Relaxed point defects in SrCa4O5 (I4/m)

Each is one defect in a periodic cell, named by the atoms that it adds and removes. Nearby atoms may have rearranged, and its site needn't be the most stable one. Unless it was free, the lattice is the bulk crystal's, which may come from another functional.

Sr in place of one O atom (Ca32O39Sr9, charge -4), loosely relaxed in r2SCAN:
80
Lattice="-7.699 7.699 0 -7.699 -7.699 0 -7.699 0 9.7716" pbc="T T T"
Ca -9.226 -3.072 0.006
O -6.912 -2.335 0.003
Ca -4.613 -1.51 0.003
O -2.41 -0.78 0.012
Sr -7.702 0.001 0.001
O -8.458 2.392 0.004
O -3.845 3.779 0.01
O -10.739 -6.259 2.442
Ca -8.416 -5.401 2.398
O -9.181 -3.026 2.439
Ca -14.612 -2.293 2.412
O -4.674 -1.481 2.425
Ca -10.072 -0.764 2.421
O -7.685 0.015 2.435
Ca -5.376 0.762 2.431
O -6.216 3.056 2.426
Sr -11.613 3.743 2.379
O -9.172 4.636 2.444
Ca -10.039 6.892 2.443
Sr -11.533 -3.88 2.456
Ca -6.94 -2.304 2.458
O -12.341 -1.551 2.549
O -15.478 -0.048 2.511
Ca -8.451 2.339 2.46
Ca -13.076 0.748 2.62
O -10.598 1.461 2.59
O -13.999 3.184 2.611
O -5.323 0.824 4.8
Ca -12.322 6.13 4.842
Ca -10.759 -6.18 4.857
Ca -13.879 -4.601 4.86
O -11.533 -3.871 4.899
Ca -9.223 -3.085 4.891
O -14.61 -2.354 4.876
O -6.908 -2.352 4.906
Ca -12.322 -1.558 4.911
O -17.795 -0.83 4.882
O -10.093 -0.838 4.901
Sr -15.424 0.003 4.907
Sr -7.731 0.002 4.859
Ca -10.754 1.525 4.906
O -16.196 2.377 4.882
O -8.487 2.388 4.905
Ca -13.88 3.1 4.904
O -11.538 3.825 4.875
Ca -9.237 4.611 4.868
O -13.021 0.815 4.956
Ca -13.088 -6.964 7.127
O -13.98 -4.552 7.192
O -18.339 1.465 7.214
O -12.345 6.16 7.234
O -9.169 -3.065 7.315
O -16.882 -3.03 7.328
Ca -14.641 -2.314 7.308
O -12.381 -1.48 7.315
Ca -17.763 -0.771 7.338
Ca -10.037 -0.8 7.32
O -7.772 -0.053 7.268
O -15.389 0.004 7.339
Ca -13.071 0.768 7.339
O -10.736 1.441 7.34
Ca -16.155 2.339 7.311
O -13.919 3.048 7.331
Sr -11.531 3.817 7.313
Ca -14.623 5.4 7.341
Sr -11.579 -3.922 7.369
Ca -8.429 2.293 7.355
Ca -13.919 -4.501 9.74
O -11.436 -3.638 9.739
Ca -19.99 -1.735 9.737
Sr -20.73 0.725 9.722
O -14.618 5.245 9.749
O -16.289 -5.276 9.767
O -17.737 -0.846 9.765
Sr -7.815 -0.046 9.766
O -13.028 0.812 9.757
Ca -10.782 1.524 9.768
Ca -18.313 1.592 9.765
Ca -13.877 3.056 9.769
Ca -16.916 4.642 9.77

Sr in place of one O atom (Ca32O39Sr9, charge +3, atomic moments summing to 0.3 μB), loosely relaxed in r2SCAN:
80
Lattice="-7.699 7.699 0 -7.699 -7.699 0 -7.699 0 9.7716" pbc="T T T"
O -8.469 -5.344 0.015
O -11.513 -3.874 0.015
Ca -12.278 -1.536 0.003
O -12.972 0.813 0.007
O -11.498 3.871 0.019
O -6.894 5.335 0.019
Ca -5.667 0.865 2.066
Sr -9.714 6.749 2.127
O -10.627 -6.216 2.397
Ca -8.449 -5.201 2.418
Sr -11.49 -3.852 2.44
O -9.126 -3.015 2.433
Ca -14.477 -2.518 2.422
Ca -6.892 -2.32 2.409
O -12.342 -1.476 2.428
O -4.648 -1.426 2.381
Ca -9.986 -0.779 2.42
O -7.693 -0.013 2.38
Ca -12.903 0.798 2.422
O -10.7 1.476 2.428
Ca -8.487 2.301 2.423
O -13.895 3.019 2.434
O -6.179 3.001 2.401
Sr -11.523 3.839 2.44
O -9.065 4.55 2.42
Ca -3.858 0.067 3.709
O -14.57 -2.379 4.825
O -10.022 -0.798 4.849
O -13.005 0.789 4.833
Ca -13.844 -4.615 4.907
O -11.489 -3.784 4.905
Ca -9.146 -2.989 4.886
O -6.846 -2.399 4.883
Ca -12.284 -1.51 4.864
O -17.758 -0.871 4.912
Sr -15.36 -0.022 4.902
Sr -7.641 0.014 4.859
Ca -10.721 1.501 4.885
O -16.143 2.39 4.863
O -8.453 2.367 4.875
Ca -13.858 3.004 4.871
O -11.516 3.78 4.902
Ca -9.165 4.57 4.895
O -5.286 0.898 4.991
Ca -10.59 -5.791 5.196
Ca -12.387 5.804 5.173
Ca -13.019 -6.911 7.348
O -13.887 -4.652 7.324
O -9.128 -3.076 7.294
O -16.828 -3.048 7.318
Ca -14.598 -2.335 7.299
O -12.341 -1.457 7.299
Ca -17.701 -0.795 7.333
Ca -9.984 -0.769 7.269
O -15.377 -0.002 7.254
O -7.631 -0.009 7.295
Ca -13.028 0.762 7.275
O -10.685 1.451 7.307
Ca -8.416 2.32 7.302
O -13.875 3.059 7.305
Sr -11.546 -3.777 7.381
O -18.374 1.5 7.378
Ca -16.074 2.326 7.356
Sr -11.471 3.775 7.378
Ca -14.622 5.361 7.353
O -12.334 6.191 7.369
Sr -15.29 -7.669 9.636
O -10.01 -0.826 9.617
Ca -16.884 -3.081 9.745
Ca -12.304 -1.528 9.686
O -17.762 -0.827 9.748
Sr -15.438 -0.047 9.667
O -13.01 0.815 9.662
Ca -10.726 1.528 9.707
O -16.134 2.352 9.745
Ca -13.83 3.109 9.68
Ca -16.873 4.536 9.673
Ca -13.835 -4.614 9.765
O -14.544 -2.379 9.755
Ca -18.432 1.524 9.761

Sr in place of one O atom (Ca32O39Sr9, charge -1, atomic moments summing to 0.5 μB), loosely relaxed in r2SCAN:
80
Lattice="-7.699 7.699 0 -7.699 -7.699 0 -7.699 0 9.7716" pbc="T T T"
Ca -6.199 -4.661 0.009
O -6.906 -2.391 0.006
Ca -12.359 -1.51 0.01
O -10.09 -0.804 0.002
Sr -7.704 -0.005 0.014
O -5.317 0.795 0.003
Ca -3.047 1.501 0.012
O -8.506 2.383 0.002
Ca -9.209 4.654 0.013
O -10.774 -6.227 2.441
Ca -8.536 -5.212 2.434
Sr -11.553 -3.855 2.437
O -9.184 -3.004 2.443
Ca -14.573 -2.497 2.442
Ca -6.929 -2.324 2.437
O -12.334 -1.483 2.44
O -4.707 -1.487 2.439
Ca -10.023 -0.781 2.436
Sr -15.404 -0.006 2.437
O -7.705 -0.006 2.441
Ca -12.905 0.819 2.439
Ca -5.388 0.771 2.439
O -10.701 1.477 2.441
Ca -8.479 2.313 2.438
O -13.93 3.049 2.442
O -6.223 2.995 2.437
Sr -11.555 3.844 2.437
O -9.179 4.639 2.439
Ca -10.202 6.87 2.437
Ca -10.747 -6.199 4.871
Ca -13.867 -4.644 4.906
O -11.555 -3.855 4.878
Ca -9.244 -3.069 4.906
O -14.577 -2.442 4.946
O -6.904 -2.393 4.874
Ca -12.36 -1.511 4.869
O -17.838 -0.834 4.942
O -10.09 -0.806 4.873
Sr -7.704 -0.004 4.868
O -12.971 0.823 4.946
O -5.318 0.793 4.873
Ca -10.766 1.531 4.906
O -16.233 2.428 4.947
O -8.504 2.38 4.87
Ca -13.898 3.036 4.867
O -11.554 3.843 4.876
Ca -9.209 4.652 4.873
Ca -12.344 6.156 4.905
Sr -15.405 -0.011 5.058
Ca -13.062 -6.929 7.313
O -13.928 -4.679 7.326
Sr -11.555 -3.854 7.323
O -16.879 -3.03 7.326
O -9.179 -3.031 7.327
Ca -14.629 -2.35 7.334
O -12.379 -1.479 7.327
Ca -17.746 -0.781 7.334
Ca -10.048 -0.78 7.312
O -7.705 -0.01 7.257
Ca -13.06 0.77 7.335
O -18.431 1.469 7.326
O -10.729 1.469 7.325
Ca -16.18 2.336 7.334
Ca -8.479 2.339 7.312
O -13.929 3.021 7.325
Sr -11.553 3.844 7.322
Ca -14.627 5.353 7.312
O -12.376 6.219 7.326
O -15.403 0 7.397
Sr -7.704 -0.001 9.597
O -16.229 -5.268 9.701
Ca -16.941 -3.066 9.747
Ca -12.343 -1.543 9.746
O -10.138 -0.833 9.701
O -20.67 0.823 9.705
Ca -18.465 1.532 9.747
Ca -13.865 3.056 9.746
O -14.572 5.26 9.7
O -11.552 -3.854 9.769
O -11.554 3.844 9.768

Sr in place of one O atom (Ca32O39Sr9, charge -3, atomic moments summing to 0.4 μB), loosely relaxed in r2SCAN:
80
Lattice="-7.699 7.699 0 -7.699 -7.699 0 -7.699 0 9.7716" pbc="T T T"
O -6.917 -2.333 0.002
Sr -0.14 -0.045 0.002
Ca -3.078 1.522 0.001
Ca -6.188 3.052 0.001
O -10.738 -6.256 2.437
Ca -8.42 -5.403 2.395
O -9.184 -3.031 2.442
Ca -14.612 -2.292 2.412
O -4.678 -1.482 2.441
Ca -10.07 -0.768 2.419
O -7.689 0.016 2.43
Ca -5.371 0.765 2.427
O -6.211 3.039 2.428
Sr -11.59 3.766 2.385
O -9.171 4.641 2.445
Ca -10.038 6.898 2.444
Sr -11.53 -3.882 2.457
Ca -6.949 -2.309 2.455
O -12.335 -1.55 2.545
O -15.478 -0.043 2.51
Ca -8.453 2.343 2.457
Ca -13.092 0.746 2.629
O -10.621 1.47 2.569
O -13.99 3.174 2.603
O -5.325 0.811 4.799
Ca -10.756 -6.179 4.86
Ca -13.88 -4.594 4.862
O -11.536 -3.875 4.897
Ca -9.229 -3.083 4.888
O -14.609 -2.351 4.866
O -6.906 -2.352 4.904
Ca -12.323 -1.559 4.913
O -17.793 -0.83 4.874
O -10.095 -0.828 4.896
Sr -15.425 0.001 4.912
Sr -7.73 0.004 4.858
Ca -10.754 1.518 4.906
O -16.196 2.387 4.88
O -8.492 2.388 4.889
Ca -13.888 3.104 4.908
O -11.538 3.831 4.868
Ca -9.227 4.616 4.872
Ca -12.318 6.14 4.855
O -13.023 0.815 4.961
Ca -13.086 -6.941 7.126
O -13.981 -4.535 7.182
O -18.333 1.465 7.215
O -12.334 6.159 7.235
O -9.171 -3.054 7.319
O -16.88 -3.036 7.321
Ca -14.646 -2.308 7.302
O -12.379 -1.479 7.331
Ca -17.76 -0.771 7.341
Ca -10.04 -0.799 7.32
O -15.39 0.018 7.34
O -7.776 -0.045 7.261
Ca -13.073 0.763 7.337
O -10.741 1.446 7.33
Ca -16.154 2.343 7.306
O -13.91 3.041 7.332
Sr -11.527 3.817 7.307
Sr -11.585 -3.922 7.366
Ca -8.424 2.295 7.363
Ca -14.618 5.409 7.353
Ca -13.931 -4.502 9.748
Sr -20.672 0.673 9.74
O -16.303 -5.268 9.765
O -11.448 -3.657 9.765
Ca -16.929 -3.069 9.77
Ca -19.977 -1.762 9.767
Ca -12.322 -1.512 9.77
O -17.734 -0.846 9.762
O -10.124 -0.789 9.769
Sr -15.398 -0.007 9.769
O -13.028 0.808 9.765
Ca -18.298 1.589 9.759
O -16.159 2.396 9.768
O -11.55 3.767 9.767
Ca -16.911 4.644 9.769
O -14.609 5.24 9.76

Ca in place of one O atom (Ca33O39Sr8, charge +2), loosely relaxed in r2SCAN:
80
Lattice="-7.699 7.699 0 -7.699 -7.699 0 -7.699 0 9.7716" pbc="T T T"
O -8.51 -5.308 0.004
Ca -6.225 -4.545 0.017
Ca -9.236 -3.09 0.024
O -6.921 -2.365 0.002
Ca -4.64 -1.502 0.009
O -2.391 -0.796 0.005
O -5.35 0.8 0.004
Ca -3.096 1.511 0.011
O -8.485 2.412 0.03
Ca -6.215 3.01 0.013
O -3.863 3.782 0.048
Ca -9.209 4.701 0.014
O -6.921 5.297 0.034
O -3.835 -3.783 0.053
O -10.139 -0.852 0.067
Ca -12.456 -1.902 0.337
Ca -10.611 1.89 0.325
Ca -8.474 -5.371 2.446
O -9.192 -3.033 2.45
O -15.388 0.006 2.42
O -7.74 0.01 2.415
Ca -5.399 0.769 2.428
O -13.939 3.038 2.441
O -6.232 3.07 2.447
Ca -10.041 6.935 2.439
O -10.739 -6.249 2.457
Sr -11.525 -3.928 2.531
Ca -14.69 -2.321 2.508
Ca -6.962 -2.312 2.45
O -12.39 -1.509 2.534
O -4.691 -1.447 2.453
Ca -10.057 -0.778 2.484
O -10.731 1.513 2.524
Ca -8.433 2.34 2.515
Sr -11.602 3.925 2.521
O -9.193 4.644 2.454
Ca -13.078 0.785 2.554
Ca -13.896 -4.562 4.842
O -17.767 -0.817 4.84
Sr -15.35 0.04 4.835
Sr -7.801 -0.032 4.818
O -5.367 0.832 4.81
Ca -10.78 -6.178 4.874
O -11.566 -3.87 4.939
Ca -9.244 -3.084 4.907
O -14.632 -2.362 4.9
O -6.91 -2.368 4.895
Ca -12.331 -1.536 4.927
O -10.121 -0.817 4.894
O -13.017 0.827 4.91
Ca -10.797 1.541 4.926
O -16.223 2.383 4.897
O -8.503 2.378 4.902
Ca -13.893 3.101 4.91
O -11.566 3.876 4.931
Ca -9.241 4.584 4.851
Ca -12.354 6.189 4.864
Ca -13.462 -6.794 6.992
Ca -17.413 -0.883 7.046
O -13.982 -4.629 7.299
O -16.872 -3.04 7.325
O -9.186 -3.044 7.346
Ca -14.58 -2.34 7.327
O -12.367 -1.48 7.347
Ca -10.064 -0.771 7.333
O -15.368 -0.004 7.303
O -7.79 0.018 7.292
Ca -13.078 0.779 7.343
O -18.387 1.448 7.301
O -10.776 1.491 7.345
Ca -16.162 2.349 7.323
Ca -8.566 2.364 7.336
O -13.946 3.059 7.343
Ca -14.668 5.373 7.333
O -12.439 6.268 7.277
Sr -11.558 -3.863 7.364
Sr -11.585 3.87 7.355
Ca -19.307 0.026 8.579
Sr -15.425 -0.01 9.765
Sr -7.751 0.01 9.764

Ca in place of one O atom (Ca33O39Sr8, charge +4), loosely relaxed in r2SCAN:
80
Lattice="-7.699 7.699 0 -7.699 -7.699 0 -7.699 0 9.7716" pbc="T T T"
O -8.51 -5.298 0.009
O -11.511 -3.836 0.008
Ca -9.242 -3.078 0.009
O -2.388 -0.859 0.002
O -8.297 2.471 0.021
O -11.675 3.111 0.003
Ca -6.129 3.071 0.006
Ca -9.092 4.65 0.005
O -6.875 5.377 0.005
Ca -6.327 -4.471 0.084
Ca -12.325 -1.767 0.092
Ca -10.146 1.623 0.583
O -10.721 -6.234 2.412
O -9.179 -2.99 2.428
Ca -6.964 -2.289 2.45
O -4.676 -1.489 2.366
O -12.383 -1.418 2.419
O -15.336 0.037 2.4
O -7.812 0.06 2.364
Ca -5.365 0.798 2.376
O -13.934 3.04 2.438
Sr -11.565 3.847 2.431
O -9.164 4.638 2.419
Ca -10.034 6.926 2.43
Ca -8.478 -5.365 2.458
Sr -11.516 -3.877 2.491
Ca -14.61 -2.268 2.45
Ca -10.107 -0.806 2.503
O -6.176 3.102 2.466
Ca -8.314 2.427 2.616
Ca -13.077 0.808 2.695
O -10.729 1.477 2.664
O -5.355 0.799 4.634
Sr -7.912 -0.049 4.738
Ca -12.309 6.152 4.713
Ca -10.776 -6.177 4.838
Ca -13.824 -4.581 4.823
O -11.575 -3.855 4.93
Ca -9.257 -3.097 4.922
O -14.594 -2.384 4.921
O -6.871 -2.297 4.911
Ca -12.354 -1.534 4.943
O -17.804 -0.828 4.869
O -10.156 -0.846 4.889
Sr -15.44 0.026 4.881
O -13.04 0.83 4.932
O -16.202 2.407 4.868
Ca -13.899 3.131 4.914
O -11.554 3.89 4.875
Ca -9.217 4.635 4.899
Ca -10.791 1.567 4.974
O -8.415 2.395 4.966
Ca -5.889 0.537 6.661
O -18.334 1.49 7.179
Ca -14.66 -2.214 7.309
Ca -17.694 -0.761 7.259
Ca -10.095 -0.785 7.309
O -7.886 -0.071 7.279
O -15.412 -0.005 7.321
Ca -13.077 0.822 7.311
Ca -16.145 2.342 7.306
O -13.912 3.095 7.332
Sr -11.562 3.899 7.304
Ca -14.678 5.351 7.337
Sr -11.537 -3.836 7.359
O -9.189 -3.063 7.376
O -16.861 -3.011 7.37
O -12.404 -1.496 7.381
O -10.754 1.523 7.362
Ca -8.501 2.329 7.354
O -13.749 -5.164 7.608
O -20.136 -1.148 7.572
Ca -19.727 1.086 8.636
O -18.039 -0.525 9.734
Sr -15.354 0.003 9.74
Sr -7.846 -0.015 9.744
O -13.019 0.815 9.743
O -14.592 -2.34 9.752
Ca -12.352 -1.389 9.762
Ca -10.785 1.568 9.77

Ca in place of one O atom (Ca33O39Sr8, charge -2), relaxed in r2SCAN:
80
Lattice="-7.699 7.699 0 -7.699 -7.699 0 -7.699 0 9.7716" pbc="T T T"
Ca -9.272 -3.066 0.006
O -6.938 -2.323 0.022
Sr -7.65 -0.014 0.003
Sr -0.009 -0.003 0.002
Ca -3.085 1.52 0.005
O -8.447 2.386 0.044
Ca -6.178 3.072 0
O -8.603 -5.301 0.092
O -10.025 -0.876 0.086
Ca -6.45 -4.484 0.248
Ca -10.49 1.349 0.276
Sr -11.555 -3.867 2.429
Ca -14.628 -2.316 2.435
O -4.665 -1.503 2.419
O -7.699 -0.003 2.439
Ca -5.373 0.759 2.428
O -6.209 3.049 2.441
Sr -11.575 3.764 2.378
O -9.169 4.64 2.445
Ca -10.043 6.889 2.438
O -10.765 -6.259 2.452
Ca -8.535 -5.399 2.507
O -9.176 -3.055 2.47
Ca -6.944 -2.293 2.485
O -12.351 -1.468 2.456
Ca -10.013 -0.835 2.511
O -15.41 0.001 2.458
Ca -13.078 0.789 2.521
Ca -8.422 2.348 2.502
O -10.622 1.413 2.579
O -14.03 3.089 2.566
O -11.545 -3.846 4.827
O -5.346 0.763 4.789
Ca -12.304 6.09 4.817
Ca -10.8 -6.188 4.889
Ca -13.858 -4.608 4.886
Ca -9.202 -3.093 4.879
O -14.607 -2.368 4.869
O -6.898 -2.374 4.883
Ca -12.352 -1.504 4.869
O -10.105 -0.85 4.915
O -17.788 -0.825 4.878
Sr -15.426 -0.006 4.916
Sr -7.75 -0.009 4.857
O -13.019 0.815 4.91
Ca -10.748 1.53 4.921
O -16.231 2.364 4.913
O -8.474 2.387 4.92
Ca -13.888 3.071 4.909
O -11.548 3.807 4.856
Ca -9.229 4.612 4.893
Ca -13.204 -7.185 7.053
O -13.891 -4.576 7.248
Sr -11.472 -3.64 7.187
O -18.441 1.485 7.247
O -12.366 6.102 7.232
O -16.873 -3.047 7.346
O -9.14 -3.047 7.32
Ca -14.636 -2.325 7.332
O -12.382 -1.416 7.312
Ca -10.013 -0.753 7.338
O -7.763 -0.097 7.283
O -15.415 0.005 7.345
Ca -13.079 0.786 7.332
O -10.713 1.451 7.345
Ca -16.212 2.314 7.347
O -13.941 3.02 7.336
Sr -11.531 3.8 7.307
Ca -14.631 5.319 7.322
Ca -17.774 -0.756 7.36
Ca -8.394 2.303 7.382
Ca -20.089 2.138 8.699
O -11.508 -3.705 9.723
Ca -20.007 -1.585 9.764
Ca -12.318 -1.532 9.765
O -10.082 -0.787 9.77
O -13.016 0.818 9.77
O -11.561 3.842 9.751
Ca -16.931 4.614 9.76
O -14.583 5.319 9.765

Ca in place of one O atom (Ca33O39Sr8, charge -4), loosely relaxed in r2SCAN:
80
Lattice="-7.699 7.699 0 -7.699 -7.699 0 -7.699 0 9.7716" pbc="T T T"
Ca -6.206 -4.67 0.04
O -6.923 -2.382 0.004
Ca -12.367 -1.497 0.041
O -10.081 -0.78 0.001
Sr -7.7 -0.005 0.016
Ca -3.028 1.489 0.046
O -11.548 3.848 0.001
Ca -9.189 4.669 0.052
O -10.87 -6.206 2.445
Ca -8.537 -5.186 2.431
Sr -11.549 -3.85 2.443
Ca -6.924 -2.313 2.444
O -12.227 -1.494 2.445
O -4.736 -1.486 2.443
Ca -10.009 -0.777 2.442
Ca -15.395 -0.003 2.432
O -7.699 -0.002 2.444
Ca -12.865 0.835 2.439
Ca -5.387 0.774 2.447
O -10.66 1.482 2.445
Ca -8.472 2.31 2.447
O -6.215 2.961 2.438
O -13.901 3.175 2.449
Sr -11.547 3.848 2.444
O -9.194 4.522 2.441
O -9.181 -2.966 2.451
Ca -14.556 -2.52 2.458
Ca -10.229 6.861 2.45
Ca -10.729 -6.207 4.849
Ca -12.368 -1.494 4.845
Ca -13.906 3.027 4.839
Ca -13.845 -4.653 4.91
O -11.549 -3.851 4.889
Ca -9.252 -3.053 4.908
O -6.919 -2.383 4.895
O -10.079 -0.782 4.891
Sr -7.697 0.001 4.874
O -5.316 0.776 4.888
Ca -10.745 1.551 4.909
O -8.474 2.378 4.886
O -11.548 3.848 4.887
Ca -9.189 4.666 4.851
Ca -12.35 6.146 4.91
O -14.556 -2.469 4.989
O -17.862 -0.84 4.983
Sr -15.401 -0.011 5.048
O -12.933 0.84 4.991
O -16.242 2.465 4.997
Ca -13.048 -6.926 7.317
O -13.916 -4.685 7.333
Sr -11.55 -3.851 7.329
O -16.879 -3.017 7.328
O -9.18 -3.02 7.337
Ca -14.625 -2.353 7.345
O -12.38 -1.481 7.33
Ca -17.746 -0.776 7.343
Ca -10.048 -0.774 7.315
O -7.698 -0.005 7.263
Ca -13.047 0.77 7.344
O -18.418 1.48 7.331
O -10.715 1.477 7.331
Ca -16.172 2.347 7.343
Ca -8.471 2.35 7.317
O -13.915 3.017 7.327
Sr -11.546 3.848 7.329
Ca -14.623 5.349 7.317
O -12.376 6.216 7.331
O -15.398 0.003 7.398
Sr -7.693 0.007 9.612
O -16.238 -5.234 9.673
O -10.161 -0.844 9.669
O -20.631 0.836 9.677
O -14.553 5.232 9.664
Ca -16.95 -3.05 9.751
Ca -12.351 -1.553 9.752
O -13.017 0.781 9.77
Ca -18.445 1.549 9.752
O -16.176 2.38 9.766
Ca -13.844 3.052 9.756
O -11.546 3.847 9.77

Ca in place of one O atom (Ca33O39Sr8, charge +3, atomic moments summing to 0.3 μB), loosely relaxed in r2SCAN:
80
Lattice="-7.699 7.699 0 -7.699 -7.699 0 -7.699 0 9.7716" pbc="T T T"
O -8.492 -5.308 0.004
Ca -6.244 -4.494 0.023
Ca -9.231 -3.1 0.024
O -6.925 -2.362 0.002
Ca -4.634 -1.504 0.009
O -10.215 -0.803 0.02
O -2.38 -0.802 0.005
Ca -3.098 1.505 0.01
O -8.446 2.43 0.035
Ca -6.209 2.989 0.011
O -3.845 3.744 0.048
O -11.549 3.847 0.045
Ca -9.185 4.712 0.015
O -6.89 5.329 0.02
Ca -12.413 -1.998 0.319
Ca -10.495 1.896 0.306
Ca -8.47 -5.374 2.447
O -9.189 -3.025 2.438
O -15.364 0.017 2.417
O -7.75 0.01 2.407
Ca -5.398 0.762 2.418
O -13.934 3.022 2.424
O -6.221 3.081 2.441
O -10.731 -6.258 2.462
Sr -11.509 -3.945 2.542
Ca -14.68 -2.306 2.498
Ca -6.959 -2.31 2.457
O -12.383 -1.491 2.49
O -4.684 -1.454 2.451
Ca -10.066 -0.779 2.473
O -10.749 1.502 2.487
Ca -8.411 2.353 2.532
Sr -11.597 3.914 2.513
O -9.186 4.648 2.451
Ca -10.045 6.928 2.454
Ca -13.082 0.79 2.615
Ca -13.894 -4.546 4.821
Sr -7.82 -0.041 4.806
O -5.368 0.829 4.765
Ca -10.77 -6.184 4.869
O -11.567 -3.878 4.935
Ca -9.243 -3.086 4.91
O -14.618 -2.363 4.894
O -6.903 -2.365 4.896
Ca -12.328 -1.539 4.926
O -17.778 -0.813 4.871
O -10.126 -0.814 4.886
Sr -15.375 0.027 4.854
O -13.022 0.825 4.904
Ca -10.794 1.546 4.929
O -16.231 2.382 4.908
O -8.496 2.382 4.902
Ca -13.896 3.105 4.918
O -11.567 3.876 4.928
Ca -9.238 4.599 4.863
Ca -12.351 6.174 4.853
Ca -13.453 -6.794 6.873
Ca -17.483 -0.871 7.112
O -13.955 -4.663 7.336
O -16.875 -3.032 7.336
Ca -14.591 -2.335 7.313
O -12.37 -1.479 7.348
Ca -10.066 -0.772 7.319
O -15.4 -0.007 7.311
O -7.752 0.023 7.301
Ca -13.081 0.775 7.337
O -10.767 1.489 7.341
Ca -16.157 2.35 7.313
Ca -8.556 2.367 7.336
O -13.945 3.058 7.343
Sr -11.58 3.86 7.343
Ca -14.663 5.376 7.33
O -12.425 6.319 7.338
Sr -11.552 -3.85 7.357
O -9.179 -3.041 7.354
O -18.458 1.433 7.381
Ca -19.472 0.109 8.68
Sr -15.418 -0.02 9.762
Sr -7.795 0.005 9.768
O -13.05 0.786 9.768

Ca in place of one O atom (Ca33O39Sr8, charge +1, atomic moments summing to 0.4 μB), relaxed in r2SCAN:
80
Lattice="-7.699 7.699 0 -7.699 -7.699 0 -7.699 0 9.7716" pbc="T T T"
Ca -9.234 -3.087 0.021
O -6.919 -2.368 0.003
Ca -4.635 -1.503 0.009
O -2.383 -0.787 0.003
O -5.354 0.803 0.005
Ca -3.093 1.513 0.009
O -8.499 2.407 0.025
Ca -6.226 3.009 0.013
O -3.866 3.775 0.049
Ca -9.205 4.7 0.012
O -3.795 -3.722 0.084
O -10.135 -0.836 0.077
O -6.921 5.272 0.051
Ca -12.449 -1.886 0.338
Ca -10.648 1.892 0.31
O -10.734 -6.248 2.45
Ca -8.466 -5.367 2.436
Ca -6.958 -2.318 2.445
O -15.395 0.006 2.43
O -7.739 0.007 2.425
Ca -5.399 0.772 2.433
O -13.936 3.041 2.45
O -6.237 3.064 2.448
Ca -10.039 6.936 2.435
Sr -11.526 -3.93 2.534
O -9.193 -3.031 2.452
Ca -14.688 -2.324 2.501
O -12.393 -1.527 2.549
O -4.694 -1.443 2.459
Ca -10.066 -0.772 2.476
Ca -13.078 0.775 2.542
O -10.736 1.519 2.531
Ca -8.443 2.339 2.507
Sr -11.605 3.925 2.525
O -9.192 4.644 2.462
Ca -13.902 -4.565 4.848
O -17.762 -0.831 4.827
Sr -15.36 0.039 4.842
Sr -7.79 -0.027 4.834
O -5.37 0.844 4.817
Ca -10.773 -6.186 4.874
O -11.563 -3.873 4.945
Ca -9.244 -3.085 4.918
O -14.63 -2.357 4.889
O -6.912 -2.367 4.893
Ca -12.327 -1.549 4.936
O -10.116 -0.817 4.893
O -13.021 0.822 4.909
Ca -10.799 1.538 4.924
O -16.207 2.392 4.875
O -8.516 2.376 4.892
Ca -13.893 3.103 4.911
O -11.565 3.872 4.934
Ca -9.24 4.589 4.858
Ca -12.355 6.201 4.874
Ca -13.449 -6.779 7.036
Ca -17.452 -0.859 7.059
O -14.03 -4.603 7.248
O -18.31 1.396 7.221
O -12.406 6.267 7.239
O -16.883 -3.032 7.325
O -9.183 -3.046 7.347
Ca -14.59 -2.34 7.323
O -12.367 -1.496 7.347
Ca -10.068 -0.781 7.335
O -15.36 -0.014 7.303
O -7.806 0.027 7.294
Ca -13.076 0.773 7.34
O -10.78 1.491 7.341
Ca -16.161 2.341 7.317
Ca -8.569 2.368 7.335
O -13.941 3.06 7.341
Ca -14.652 5.394 7.344
Sr -11.569 -3.937 7.395
Sr -11.587 3.882 7.359
Ca -19.356 0.06 8.605
O -16.207 -5.305 9.768
Ca -13.899 -4.561 9.769
Sr -15.438 -0.013 9.763
Sr -7.728 0.007 9.771

Ca in place of one O atom (Ca33O39Sr8, charge -1, atomic moments summing to 0.5 μB), loosely relaxed in r2SCAN:
80
Lattice="-7.699 7.699 0 -7.699 -7.699 0 -7.699 0 9.7716" pbc="T T T"
Ca -9.281 -3.062 0.006
O -6.924 -2.33 0.029
O -2.381 -0.791 0.003
Sr -7.645 -0.015 0.004
Sr -0.018 -0.015 0.001
Ca -3.088 1.52 0.005
O -8.444 2.39 0.047
Ca -6.173 3.071 0.003
O -8.606 -5.305 0.085
O -10.03 -0.873 0.075
Ca -6.487 -4.487 0.265
Ca -10.471 1.352 0.281
Sr -11.555 -3.864 2.432
Ca -14.629 -2.316 2.438
O -4.664 -1.512 2.413
O -7.7 -0.001 2.436
Ca -5.37 0.754 2.426
O -6.205 3.045 2.45
Sr -11.577 3.76 2.373
O -9.171 4.644 2.442
Ca -10.044 6.891 2.444
O -10.766 -6.255 2.457
Ca -8.539 -5.404 2.515
O -9.177 -3.055 2.471
Ca -6.945 -2.289 2.492
O -12.357 -1.468 2.455
Ca -10.02 -0.837 2.507
O -15.414 -0.002 2.455
Ca -13.079 0.791 2.513
Ca -8.415 2.351 2.51
O -10.616 1.417 2.578
O -14.035 3.093 2.566
O -11.548 -3.85 4.832
Sr -7.756 -0.01 4.846
O -5.343 0.759 4.793
Ca -12.304 6.084 4.811
Ca -10.798 -6.189 4.892
Ca -13.859 -4.608 4.888
Ca -9.198 -3.094 4.873
O -14.599 -2.373 4.879
O -6.901 -2.372 4.883
Ca -12.351 -1.493 4.864
O -10.101 -0.854 4.911
O -17.794 -0.817 4.888
Sr -15.427 -0.011 4.912
O -13.022 0.817 4.903
Ca -10.755 1.528 4.919
O -16.232 2.361 4.918
O -8.474 2.389 4.926
Ca -13.884 3.075 4.91
O -11.544 3.806 4.852
Ca -9.231 4.615 4.89
Ca -13.221 -7.203 7.033
Sr -11.46 -3.629 7.175
O -12.362 6.108 7.231
O -13.9 -4.585 7.273
O -16.875 -3.043 7.345
O -9.133 -3.049 7.323
Ca -14.642 -2.32 7.331
O -12.387 -1.42 7.31
Ca -10.014 -0.75 7.331
O -7.76 -0.085 7.283
O -15.417 0.004 7.344
Ca -13.079 0.786 7.328
O -18.43 1.508 7.279
O -10.713 1.453 7.348
Ca -16.192 2.312 7.346
O -13.936 3.023 7.337
Sr -11.531 3.803 7.303
Ca -14.628 5.315 7.322
Ca -17.771 -0.759 7.36
Ca -8.419 2.315 7.371
Ca -20.094 2.137 8.702
O -11.482 -3.729 9.69
Ca -20.015 -1.581 9.761
Ca -12.312 -1.529 9.762
O -13.01 0.814 9.767
O -11.562 3.846 9.755
Ca -16.919 4.619 9.766
O -14.584 5.315 9.77
